Relaxed structures from a DFT study of the aqueous oxidation of the Si-Si bond of Si(SiH3)(OH)F-SiH3 (a cluster model of silicon) by peracetic acid; 3 further explicit waters, multistep oxidation

They can include metastable forms and fragments. Learned potentials proposed many of the starting structures.

The reactants' complex (2 C, 1 F, 17 H, 7 O and 3 Si atoms, singlet), relaxed in B3LYP-D4 in a continuum of water:
30
pbc="F F F"
O -1.234 -1.426 0.687
Si -1.505 -0.05 1.541
F -2.597 -0.416 2.717
Si -2.623 1.462 0.122
Si 0.409 0.721 2.7
O 1.034 -0.546 -2.758
O 0.826 0.85 -2.534
C 1.166 1.248 -1.287
C 1.045 2.734 -1.151
O 1.529 0.483 -0.417
O -1.22 -1.629 -2.037
O 2.471 -2.132 -0.338
O 0.609 -3.153 1.339
H -0.541 -2.096 0.992
H -2.826 2.754 0.827
H -3.948 0.9 -0.254
H -1.831 1.7 -1.109
H 0.057 0.872 4.139
H 1.532 -0.242 2.588
H 0.829 2.046 2.185
H -1.285 -1.557 -1.053
H 2.064 3.153 -1.152
H 0.58 2.963 -0.183
H 0.469 3.177 -1.973
H 0.139 -0.949 -2.492
H -1.997 -1.164 -2.382
H 2.468 -2.59 -1.193
H 2.104 -1.24 -0.527
H 1.348 -2.831 0.757
H 0.93 -3.041 2.247

The products' complex (2 C, 1 F, 17 H, 7 O and 3 Si atoms, singlet), relaxed in B3LYP-D4 in a continuum of water:
30
pbc="F F F"
O -1.921 0.814 -0.028
Si -0.659 1.828 0.171
F -1.296 3.292 0.503
Si 0.75 2.083 -1.686
Si 0.293 1.102 3.123
O 0.15 1.392 1.505
O 1.025 -0.958 -0.754
C 1.549 -1.227 0.327
C 2.993 -0.955 0.622
O 0.875 -1.744 1.335
O -2.746 0.048 -2.378
O -1.706 -1.743 1.002
O -0.968 -1.995 -2.338
H -0.309 -1.681 -1.676
H 0.619 3.478 -2.188
H 2.161 1.857 -1.293
H 0.364 1.157 -2.775
H -0.672 0.059 3.539
H 0.017 2.356 3.865
H 1.678 0.658 3.389
H -1.858 -0.833 0.655
H 3.574 -0.927 -0.308
H 3.403 -1.697 1.321
H 3.055 0.035 1.104
H -2.121 -0.721 -2.457
H -2.266 0.601 -0.954
H -2.509 0.648 -3.102
H -2.003 -2.333 0.292
H -1.352 -2.798 -1.955
H -0.122 -1.798 1.138

An intermediate (2 C, 1 F, 17 H, 7 O and 3 Si atoms, singlet), relaxed in B3LYP-D4 in a continuum of water:
30
pbc="F F F"
O -0.509 1.561 0.192
Si -0.599 0.667 -1.246
F -1.792 1.752 -1.871
Si -2.149 -1.115 -1.397
Si 0.969 1.18 -2.94
O 0.557 -0.697 -0.537
O 1.994 -0.459 -0.578
C 2.496 0.187 0.487
C 3.991 0.254 0.418
O 1.809 0.643 1.385
O -2.623 1.246 1.808
O -2.334 -1.134 2.518
O -0.078 -1.932 1.791
H 0.184 -1.478 0.944
H -3.489 -0.671 -0.92
H -2.303 -1.481 -2.836
H -1.812 -2.366 -0.667
H 1.576 -0.037 -3.546
H 2.088 2.022 -2.428
H 0.335 1.948 -4.048
H 0.209 1.247 0.782
H 4.314 1.265 0.701
H 4.394 -0.457 1.157
H 4.369 -0.009 -0.578
H -3.437 1.379 1.297
H -1.873 1.439 1.179
H -2.487 -0.136 2.195
H -3.006 -1.697 2.094
H 0.583 -1.652 2.444
H -1.379 -1.467 2.199
